Relaxed structures: AuCo2Sn2

In AuCo2Sn2, every Co atom was replaced by Ni, Pd or Ag. Each began in the structure of AuCo2Sn2, and the atoms and the lattice relaxed within its symmetry.

AuCo2Sn2 (Pmma), spin-polarized, relaxed in r2SCAN (VASP):
{"group": "Pmma", "cell": {"a": 5.418, "b": 4.191, "c": 7.247}, "sites": [["Au", "2d", 0, 0.5, 0.5], ["Co", "2a", 0, 0, 0], ["Co", "2e", 0.25, 0, 0.6698], ["Sn", "2e", 0.25, 0, 0.296], ["Sn", "2f", 0.25, 0.5, 0.8879]]}

AuCo2Sn2 (Pmma), spin-polarized, relaxed in LDA (SIESTA) (doubtful):
{"group": "Pmma", "cell": {"a": 5.35, "b": 4.135, "c": 7.126}, "sites": [["Au", "2d", 0, 0.5, 0.5], ["Co", "2a", 0, 0, 0], ["Co", "2e", 0.25, 0, 0.6709], ["Sn", "2e", 0.25, 0, 0.2981], ["Sn", "2f", 0.25, 0.5, 0.8855]]}

AuNi2Sn2 (Pmma), relaxed in PBEsol (VASP):
{"group": "Pmma", "cell": {"a": 5.409, "b": 4.188, "c": 7.217}, "sites": [["Au", "2d", 0, 0.5, 0.5], ["Ni", "2a", 0, 0, 0], ["Ni", "2e", 0.25, 0, 0.6805], ["Sn", "2e", 0.25, 0, 0.3035], ["Sn", "2f", 0.25, 0.5, 0.8866]]}

AuNi2Sn2 (Pmma), relaxed in LDA (SIESTA):
{"group": "Pmma", "cell": {"a": 5.382, "b": 4.168, "c": 7.148}, "sites": [["Au", "2d", 0, 0.5, 0.5], ["Ni", "2a", 0, 0, 0], ["Ni", "2e", 0.25, 0, 0.6798], ["Sn", "2e", 0.25, 0, 0.3028], ["Sn", "2f", 0.25, 0.5, 0.8861]]}

AuPd2Sn2 (Pmma), relaxed in r2SCAN (VASP):
{"group": "Pmma", "cell": {"a": 5.702, "b": 4.344, "c": 7.714}, "sites": [["Au", "2d", 0, 0.5, 0.5], ["Pd", "2a", 0, 0, 0], ["Pd", "2e", 0.25, 0, 0.6727], ["Sn", "2e", 0.25, 0, 0.3119], ["Sn", "2f", 0.25, 0.5, 0.8831]]}

AuPd2Sn2 (Pmma), relaxed in PBEsol (VASP):
{"group": "Pmma", "cell": {"a": 5.659, "b": 4.318, "c": 7.632}, "sites": [["Au", "2d", 0, 0.5, 0.5], ["Pd", "2a", 0, 0, 0], ["Pd", "2e", 0.25, 0, 0.6709], ["Sn", "2e", 0.25, 0, 0.3105], ["Sn", "2f", 0.25, 0.5, 0.8815]]}

AuPd2Sn2 (Pmma), relaxed in LDA (SIESTA):
{"group": "Pmma", "cell": {"a": 5.628, "b": 4.315, "c": 7.555}, "sites": [["Au", "2d", 0, 0.5, 0.5], ["Pd", "2a", 0, 0, 0], ["Pd", "2e", 0.25, 0, 0.6707], ["Sn", "2e", 0.25, 0, 0.3102], ["Sn", "2f", 0.25, 0.5, 0.8811]]}

AuAg2Sn2 (Pmma), unstable to distortion according to a learned potential, relaxed in PBEsol (VASP):
{"group": "Pmma", "cell": {"a": 5.668, "b": 4.526, "c": 8.16}, "sites": [["Ag", "2a", 0, 0, 0], ["Ag", "2e", 0.25, 0, 0.6705], ["Au", "2d", 0, 0.5, 0.5], ["Sn", "2e", 0.25, 0, 0.3199], ["Sn", "2f", 0.25, 0.5, 0.8763]]}

AuAg2Sn2 (Pmma), unstable to distortion according to a learned potential, relaxed in LDA (SIESTA):
{"group": "Pmma", "cell": {"a": 5.647, "b": 4.502, "c": 8.048}, "sites": [["Ag", "2a", 0, 0, 0], ["Ag", "2e", 0.25, 0, 0.6642], ["Au", "2d", 0, 0.5, 0.5], ["Sn", "2e", 0.25, 0, 0.3138], ["Sn", "2f", 0.25, 0.5, 0.8718]]}

AuAg2Sn2 (Pmma), held on the lattice of AuCo2Sn2, relaxed in r2SCAN (VASP):
{"group": "Pmma", "cell": {"a": 5.419, "b": 4.191, "c": 7.248}, "sites": [["Ag", "2a", 0, 0, 0], ["Ag", "2e", 0.25, 0, 0.6701], ["Au", "2d", 0, 0.5, 0.5], ["Sn", "2e", 0.25, 0, 0.3111], ["Sn", "2f", 0.25, 0.5, 0.8843]]}

AuAg2Sn2 (Pmma), held on the lattice of AuCo2Sn2, relaxed in PBEsol (VASP):
{"group": "Pmma", "cell": {"a": 5.371, "b": 4.156, "c": 7.174}, "sites": [["Ag", "2a", 0, 0, 0], ["Ag", "2e", 0.25, 0, 0.6693], ["Au", "2d", 0, 0.5, 0.5], ["Sn", "2e", 0.25, 0, 0.31], ["Sn", "2f", 0.25, 0.5, 0.884]]}

AuAg2Sn2 (Pmma), held on the lattice of AuCo2Sn2, relaxed in LDA (SIESTA):
{"group": "Pmma", "cell": {"a": 5.35, "b": 4.134, "c": 7.126}, "sites": [["Ag", "2a", 0, 0, 0], ["Ag", "2e", 0.25, 0, 0.6686], ["Au", "2d", 0, 0.5, 0.5], ["Sn", "2e", 0.25, 0, 0.3092], ["Sn", "2f", 0.25, 0.5, 0.884]]}
